Relaxed structures from a DFT study of one H2 molecule in amorphous Ta2O5

They can include metastable forms, forms that only their symmetry keeps from distorting, and reference structures, such as a clean host or a free molecule. Many lattices were held, and may come from another functional. Learned potentials proposed many of the starting structures, and made any amorphous part.

A cell of the film with one added H2 (2 H, 75 O and 30 Ta atoms), relaxed in r2SCAN+rVV10:
107
Lattice="11.1904 -0.1699 0.1447 -0.1699 11.0845 -0.0022 0.1446 -0.0031 11.2043" pbc="T T T"
O 7.994 1.131 0.3
O 1.662 4.673 0.544
Ta 5.529 8.949 0.553
Ta 0.661 6.263 0.854
O 9.152 8.604 0.852
O 2.694 7.302 1.055
O 5.722 1.483 1.226
O 0.442 8.214 1.323
O 4.016 9.98 1.262
O 6.816 10.168 1.305
Ta 2.301 9.152 1.487
O 3.515 2.644 1.585
O 10.166 5.564 1.596
Ta 4.507 6.124 1.575
O 0.813 10.47 2.01
O 9.101 10.782 1.977
O 5.176 7.852 2.117
O 5.896 5.177 2.349
Ta 10.26 9.18 2.299
Ta 7.614 0.87 2.387
O 7.497 2.811 2.525
Ta 4.544 1.669 2.869
O 3.336 5.51 2.933
O 0.891 6.155 2.884
O 0.484 1.549 3.144
O 6.1 0.505 3.449
O 10.142 3.544 3.378
O 9.712 7.675 3.413
O 2.355 9.251 3.443
Ta 10.178 5.455 3.549
O 8.238 5.355 3.596
O 3.093 0.795 3.697
Ta 6.826 4.14 3.716
Ta 1.355 0.013 3.909
O 8.789 1.06 3.949
O 5.065 3.075 3.887
O 10.629 9.764 4.245
Ta 2.196 5.786 4.433
Ta 10.291 2.018 4.464
O 4.603 9.614 4.818
O 0.371 4.979 4.877
O 7.873 9.236 5.027
O 7.58 3.107 5.206
O 3.861 6.846 5.195
O 1.511 7.435 5.157
Ta 2.998 8.692 5.341
O 0.533 1.074 5.45
O 9.819 6.305 5.388
Ta 9.449 8.261 5.388
O 2.718 4.312 5.49
O 6.125 5.085 5.582
O 1.739 10.234 5.744
Ta 6.17 9.855 5.901
O 7.182 0.47 6.141
O 10.098 2.992 6.075
O 5.918 7.954 6.226
Ta 10.468 4.803 6.702
Ta 5.204 6.304 6.72
O 10.667 8.879 6.735
O 9.713 0.117 6.87
Ta 0.165 10.857 6.928
Ta 7.18 3.602 6.959
O 8.457 7.595 7.003
O 3.323 8.655 7.23
O 4.796 10.823 7.164
O 3.098 2.159 7.338
O 5.627 2.495 7.254
O 8.695 4.798 7.342
Ta 2.582 3.978 7.422
O 0.736 4.126 7.526
O 3.603 5.643 7.515
O 11.136 6.366 7.725
Ta 8.113 0.455 7.837
O 7.101 9.664 7.77
O 8.138 2.35 8.056
O 6.051 4.837 8.089
Ta 4.572 1.216 8.191
O 0.568 0.988 8.39
O 5.901 7.123 8.549
O 0.937 9.671 8.535
Ta 7.762 7.991 8.679
Ta 0.135 7.786 8.885
O 3.105 0.095 9.037
Ta 3.065 9.185 9.049
O 6.396 0.793 9.211
O 2.811 3.958 9.318
O 9.588 8.387 9.302
O 2.078 7.638 9.385
O 8.762 10.937 9.423
O 7.921 6.294 9.794
Ta 6.235 5.573 9.901
H 10.423 3.164 9.962
Ta 1.218 0.302 10.059
O 4.602 2.221 10.136
O 4.604 9.086 10.083
O 7.245 9.037 10.392
O 6.906 3.795 10.482
O 11.189 6.479 10.519
H 10.102 3.445 10.577
Ta 6.498 1.992 10.717
O 1.831 1.858 10.884
O 2.04 9.848 10.883
O 10.658 10.704 11.021
Ta 3.06 3.373 11.094
O 4.533 4.883 11.209
O 5.726 6.987 11.167
Ta 8.681 10.228 11.2

A cell of the film with one added H2 (2 H, 75 O and 30 Ta atoms), relaxed in r2SCAN+rVV10:
107
Lattice="11.1904 -0.1699 0.1447 -0.1699 11.0845 -0.0022 0.1446 -0.0031 11.2043" pbc="T T T"
O 7.999 1.143 0.302
O 1.665 4.67 0.547
Ta 5.529 8.939 0.541
O 9.233 8.639 0.787
Ta 0.666 6.26 0.858
H 7.972 6.888 1.15
O 2.693 7.295 1.053
O 5.722 1.48 1.225
O 0.452 8.206 1.339
O 4.02 9.972 1.255
O 6.818 10.166 1.287
Ta 2.303 9.15 1.481
O 3.508 2.63 1.585
O 10.169 5.559 1.596
Ta 4.49 6.117 1.57
H 7.539 6.696 1.724
O 0.813 10.471 2.004
O 9.091 10.768 1.985
O 5.172 7.841 2.104
Ta 10.271 9.187 2.301
Ta 7.613 0.871 2.385
O 5.877 5.177 2.369
O 7.488 2.809 2.53
Ta 4.543 1.661 2.867
O 3.322 5.497 2.928
O 0.888 6.152 2.887
O 0.49 1.547 3.14
O 6.102 0.495 3.445
O 10.147 3.537 3.367
O 9.696 7.683 3.397
O 2.353 9.248 3.437
Ta 10.177 5.444 3.546
O 8.239 5.337 3.623
O 3.098 0.786 3.699
Ta 6.813 4.133 3.724
Ta 1.358 0.012 3.908
O 8.79 1.063 3.946
O 5.057 3.064 3.892
O 10.635 9.767 4.245
Ta 2.194 5.78 4.433
Ta 10.295 2.015 4.46
O 4.599 9.613 4.81
O 0.373 4.962 4.873
O 7.869 9.238 5.017
O 7.565 3.093 5.211
O 3.86 6.843 5.185
O 1.51 7.43 5.154
Ta 2.996 8.687 5.335
O 0.536 1.074 5.447
O 9.841 6.309 5.379
Ta 9.445 8.258 5.381
O 2.72 4.31 5.494
O 6.121 5.081 5.582
O 1.74 10.23 5.741
Ta 6.167 9.852 5.891
O 7.181 0.468 6.136
O 10.089 2.991 6.068
O 5.912 7.954 6.215
Ta 10.472 4.799 6.698
Ta 5.197 6.304 6.715
O 10.662 8.875 6.725
O 9.712 0.117 6.864
Ta 0.164 10.852 6.921
Ta 7.18 3.6 6.961
O 8.446 7.585 6.981
O 3.322 8.65 7.223
O 4.798 10.819 7.159
O 3.104 2.164 7.343
O 5.633 2.487 7.255
O 8.697 4.802 7.333
Ta 2.579 3.978 7.426
O 0.731 4.115 7.527
O 3.596 5.649 7.512
O 11.151 6.358 7.719
Ta 8.112 0.456 7.827
O 7.102 9.659 7.763
O 8.144 2.35 8.057
O 6.04 4.832 8.085
Ta 4.575 1.211 8.189
O 0.577 0.987 8.372
O 5.901 7.121 8.533
O 0.933 9.665 8.53
Ta 7.761 7.987 8.663
Ta 0.143 7.777 8.881
O 3.106 0.093 9.028
Ta 3.066 9.187 9.042
O 6.398 0.79 9.21
O 2.817 3.968 9.321
O 9.59 8.365 9.267
O 2.086 7.637 9.386
O 8.756 10.924 9.414
O 7.907 6.292 9.793
Ta 6.223 5.571 9.893
Ta 1.217 0.309 10.05
O 4.601 2.214 10.134
O 4.61 9.105 10.07
O 7.256 9.013 10.393
O 6.901 3.794 10.474
O 11.194 6.476 10.521
Ta 6.497 1.992 10.714
O 1.83 1.864 10.873
O 2.032 9.85 10.88
O 10.648 10.772 11.008
Ta 3.063 3.369 11.094
O 5.66 6.983 11.134
O 4.539 4.857 11.221
Ta 8.677 10.238 11.194

A cell of the film with one added H2 (2 H, 75 O and 30 Ta atoms), relaxed in r2SCAN+rVV10:
107
Lattice="11.1904 -0.1699 0.1447 -0.1699 11.0845 -0.0022 0.1446 -0.0031 11.2043" pbc="T T T"
O 8.008 1.13 0.285
Ta 5.533 8.958 0.541
O 1.673 4.654 0.591
O 9.152 8.6 0.839
Ta 0.655 6.247 0.856
O 2.702 7.303 1.039
O 5.735 1.464 1.213
O 0.44 8.197 1.313
O 4.016 9.982 1.259
O 6.826 10.17 1.293
Ta 2.303 9.146 1.475
O 3.555 2.626 1.557
O 10.165 5.542 1.599
Ta 4.525 6.141 1.569
O 0.806 10.449 1.997
O 9.106 10.776 1.969
O 5.202 7.866 2.111
O 5.897 5.165 2.338
Ta 10.256 9.164 2.29
Ta 7.616 0.856 2.375
O 7.494 2.797 2.522
Ta 4.551 1.64 2.86
H 1.672 3.624 2.944
O 0.883 6.152 2.886
O 3.368 5.596 2.954
O 0.391 1.477 3.128
O 6.096 0.482 3.435
O 10.151 3.531 3.415
O 9.706 7.662 3.405
O 2.356 9.251 3.436
H 1.988 3.426 3.591
O 8.234 5.339 3.576
Ta 10.172 5.447 3.559
O 3.06 0.813 3.67
Ta 6.822 4.128 3.708
Ta 1.337 -0.008 3.899
O 5.061 3.053 3.876
O 8.757 1.038 3.956
O 10.621 9.744 4.242
Ta 2.186 5.787 4.433
Ta 10.258 1.99 4.489
O 4.599 9.617 4.814
O 0.359 5.007 4.905
O 7.867 9.231 5.02
O 1.507 7.436 5.143
O 7.596 3.111 5.202
O 3.855 6.852 5.215
Ta 2.999 8.691 5.336
O 0.546 1.08 5.442
O 9.783 6.298 5.386
Ta 9.44 8.256 5.382
O 2.729 4.35 5.535
O 6.117 5.076 5.578
O 1.728 10.227 5.736
Ta 6.166 9.855 5.899
O 7.179 0.47 6.132
O 10.107 2.99 6.095
O 5.915 7.955 6.225
Ta 10.462 4.802 6.715
Ta 5.2 6.303 6.719
O 10.645 8.895 6.731
O 9.716 0.151 6.843
Ta 0.162 10.86 6.921
Ta 7.178 3.605 6.954
O 8.454 7.598 7.005
O 5.629 2.487 7.235
O 3.317 8.665 7.224
O 4.792 10.828 7.157
O 8.684 4.801 7.35
O 3.096 2.19 7.372
Ta 2.575 4.007 7.453
O 3.611 5.668 7.549
O 0.727 4.146 7.556
O 11.13 6.386 7.714
Ta 8.116 0.459 7.825
O 7.104 9.668 7.763
O 8.131 2.352 8.058
O 6.046 4.831 8.09
Ta 4.576 1.223 8.187
O 0.569 0.991 8.383
O 5.908 7.123 8.544
O 0.933 9.671 8.527
Ta 7.761 7.991 8.679
Ta 0.135 7.784 8.89
O 3.105 0.099 9.031
Ta 3.063 9.189 9.044
O 6.397 0.791 9.205
O 2.797 4.004 9.345
O 9.59 8.384 9.312
O 2.077 7.641 9.383
O 8.774 10.935 9.404
O 7.921 6.295 9.794
Ta 6.235 5.572 9.898
Ta 1.224 0.31 10.049
O 4.61 2.233 10.121
O 4.605 9.093 10.074
O 7.247 9.049 10.38
O 6.911 3.797 10.483
O 11.202 6.447 10.509
Ta 6.508 1.992 10.709
O 1.837 1.865 10.876
O 2.04 9.85 10.876
O 10.663 10.709 11.01
Ta 3.077 3.376 11.096
O 4.542 4.892 11.205
O 5.732 6.998 11.157
Ta 8.692 10.229 11.184

A cell of the film with one added H2 (2 H, 75 O and 30 Ta atoms), relaxed in r2SCAN+rVV10:
107
Lattice="11.1904 -0.1699 0.1447 -0.1699 11.0845 -0.0022 0.1446 -0.0031 11.2043" pbc="T T T"
O 8.017 1.205 0.296
O 1.663 4.717 0.548
Ta 5.521 9.015 0.532
O 9.145 8.653 0.835
Ta 0.664 6.31 0.855
O 2.691 7.353 1.043
O 5.736 1.562 1.228
O 4.005 10.039 1.237
O 0.433 8.252 1.319
O 6.807 10.247 1.271
Ta 2.293 9.203 1.463
O 3.523 2.685 1.556
O 10.169 5.614 1.598
Ta 4.52 6.187 1.573
O 0.788 10.503 1.99
O 9.088 10.823 1.978
O 5.172 7.928 2.103
O 5.936 5.28 2.338
Ta 10.247 9.217 2.29
Ta 7.621 0.935 2.378
O 7.517 2.878 2.522
Ta 4.548 1.726 2.852
O 3.348 5.553 2.92
O 0.902 6.196 2.884
O 0.433 1.58 3.12
O 6.101 0.56 3.42
O 10.138 3.591 3.38
O 9.699 7.72 3.409
O 2.349 9.284 3.423
O 3.032 0.827 3.541
O 8.252 5.411 3.622
Ta 10.189 5.499 3.552
Ta 6.831 4.204 3.706
O 5.055 3.193 3.797
Ta 1.326 0.055 3.88
O 8.77 1.109 3.957
O 10.61 9.812 4.235
Ta 2.21 5.823 4.427
Ta 10.276 2.064 4.468
O 0.385 5.008 4.875
O 4.594 9.7 4.855
O 7.859 9.291 5.041
O 7.54 3.143 5.207
O 3.869 6.898 5.17
O 1.509 7.463 5.151
H 4.29 1.081 5.332
Ta 2.987 8.732 5.314
O 0.543 1.141 5.434
H 4.851 1.563 5.412
O 9.853 6.359 5.387
Ta 9.439 8.31 5.384
O 2.736 4.347 5.487
O 6.125 5.138 5.579
O 1.736 10.292 5.715
Ta 6.165 9.897 5.937
O 10.084 3.05 6.075
O 7.141 0.527 6.168
O 5.912 8.001 6.231
Ta 10.481 4.854 6.699
Ta 5.202 6.349 6.72
O 10.655 8.945 6.719
O 9.713 0.193 6.839
Ta 0.165 10.917 6.909
Ta 7.187 3.658 6.964
O 8.458 7.627 6.992
O 3.291 8.683 7.197
O 5.642 2.54 7.302
O 8.7 4.857 7.332
O 4.802 10.789 7.312
O 3.115 2.207 7.377
Ta 2.589 4.021 7.421
O 0.742 4.167 7.524
O 3.596 5.701 7.5
O 11.16 6.418 7.719
Ta 8.131 0.512 7.837
O 7.149 9.708 7.775
O 8.158 2.408 8.054
O 6.048 4.892 8.084
Ta 4.591 1.262 8.248
O 0.555 1.041 8.377
O 5.912 7.175 8.543
O 0.946 9.733 8.508
Ta 7.787 8.032 8.679
Ta 0.168 7.837 8.878
Ta 3.082 9.272 9.006
O 3.088 0.174 9.062
O 6.431 0.849 9.234
O 2.841 4.034 9.315
O 9.611 8.427 9.288
O 8.951 -0.093 9.42
O 2.105 7.718 9.37
O 7.922 6.344 9.805
Ta 6.229 5.636 9.898
Ta 1.207 0.363 10.051
O 4.615 2.26 10.139
O 4.607 9.155 10.059
O 0.031 6.689 10.361
O 7.254 9.086 10.38
O 6.916 3.86 10.469
Ta 6.525 2.06 10.722
O 1.816 1.929 10.864
O 2.024 9.9 10.866
O 10.652 10.762 11.022
Ta 3.06 3.431 11.087
O 4.547 4.935 11.215
O 5.714 7.054 11.153
Ta 8.677 10.281 11.195

A cell of the film with one added H2 (2 H, 75 O and 30 Ta atoms), relaxed in r2SCAN+rVV10:
107
Lattice="11.1904 -0.1699 0.1447 -0.1699 11.0845 -0.0022 0.1446 -0.0031 11.2043" pbc="T T T"
O 4.341 4.808 0.092
O 7.944 1.098 0.372
O 1.616 4.626 0.623
Ta 5.473 8.891 0.61
Ta 0.611 6.212 0.931
O 9.17 8.59 0.862
O 2.643 7.254 1.132
H 7.914 6.794 1.18
O 5.667 1.435 1.298
O 3.964 9.918 1.335
O 0.394 8.159 1.404
O 6.76 10.123 1.354
Ta 4.438 6.07 1.641
Ta 2.243 9.106 1.554
O 3.449 2.579 1.659
O 10.119 5.502 1.668
H 7.509 6.606 1.777
O 0.752 10.425 2.078
O 9.032 10.72 2.058
O 5.138 7.789 2.172
O 5.819 5.123 2.44
Ta 10.212 9.138 2.372
Ta 7.556 0.822 2.458
O 7.434 2.76 2.605
Ta 4.486 1.611 2.941
O 3.268 5.455 3.001
O 0.831 6.11 2.962
O 0.426 1.499 3.215
O 10.087 3.488 3.446
O 6.044 0.443 3.517
O 9.639 7.634 3.467
O 2.291 9.204 3.512
Ta 10.122 5.395 3.619
O 8.182 5.29 3.691
O 3.037 0.739 3.772
Ta 6.758 4.085 3.798
O 8.73 1.012 4.021
O 5.002 3.012 3.966
Ta 1.127 11.049 3.979
O 10.575 9.717 4.317
Ta 10.234 1.965 4.539
Ta 2.138 5.735 4.506
O 0.317 4.916 4.947
O 4.538 9.568 4.885
O 7.811 9.193 5.088
O 1.452 7.383 5.23
O 7.513 3.047 5.285
O 3.803 6.799 5.257
Ta 2.935 8.643 5.41
O 0.477 1.027 5.521
O 9.783 6.262 5.451
Ta 9.387 8.212 5.451
O 2.664 4.266 5.567
O 6.064 5.033 5.652
O 1.679 10.185 5.816
Ta 6.109 9.805 5.962
O 10.035 2.945 6.146
O 7.121 0.422 6.209
O 5.856 7.906 6.282
Ta 10.416 4.754 6.771
Ta 5.139 6.258 6.783
O 10.6 8.831 6.797
O 9.652 0.074 6.934
Ta 7.125 3.554 7.035
Ta 0.103 10.805 6.996
O 8.388 7.539 7.051
O 4.738 10.771 7.234
O 5.579 2.439 7.327
O 3.262 8.603 7.298
O 3.048 2.121 7.415
O 8.64 4.757 7.408
Ta 2.523 3.936 7.501
O 0.675 4.072 7.603
O 3.538 5.608 7.585
O 11.098 6.315 7.79
O 7.043 9.612 7.833
Ta 8.052 0.409 7.9
O 8.088 2.303 8.131
O 5.978 4.784 8.154
Ta 4.518 1.166 8.262
O 0.513 0.942 8.447
O 5.843 7.074 8.599
O 0.873 9.619 8.605
Ta 7.703 7.939 8.733
Ta 0.087 7.729 8.957
O 3.043 0.052 9.098
Ta 3.008 9.146 9.114
O 6.342 0.744 9.284
O 9.533 8.312 9.34
O 2.765 3.924 9.394
O 2.03 7.597 9.467
O 8.699 10.871 9.484
O 7.844 6.244 9.862
Ta 6.16 5.523 9.96
Ta 1.156 0.266 10.123
O 4.553 9.069 10.141
O 4.544 2.165 10.208
O 6.843 3.747 10.542
O 7.199 8.963 10.464
O 11.139 6.422 10.592
Ta 6.442 1.945 10.788
O 1.768 1.822 10.945
O 1.978 9.812 10.956
O 10.589 10.722 11.084
Ta 3.009 3.321 11.167
O 5.591 6.936 11.196
Ta 8.618 10.19 11.265
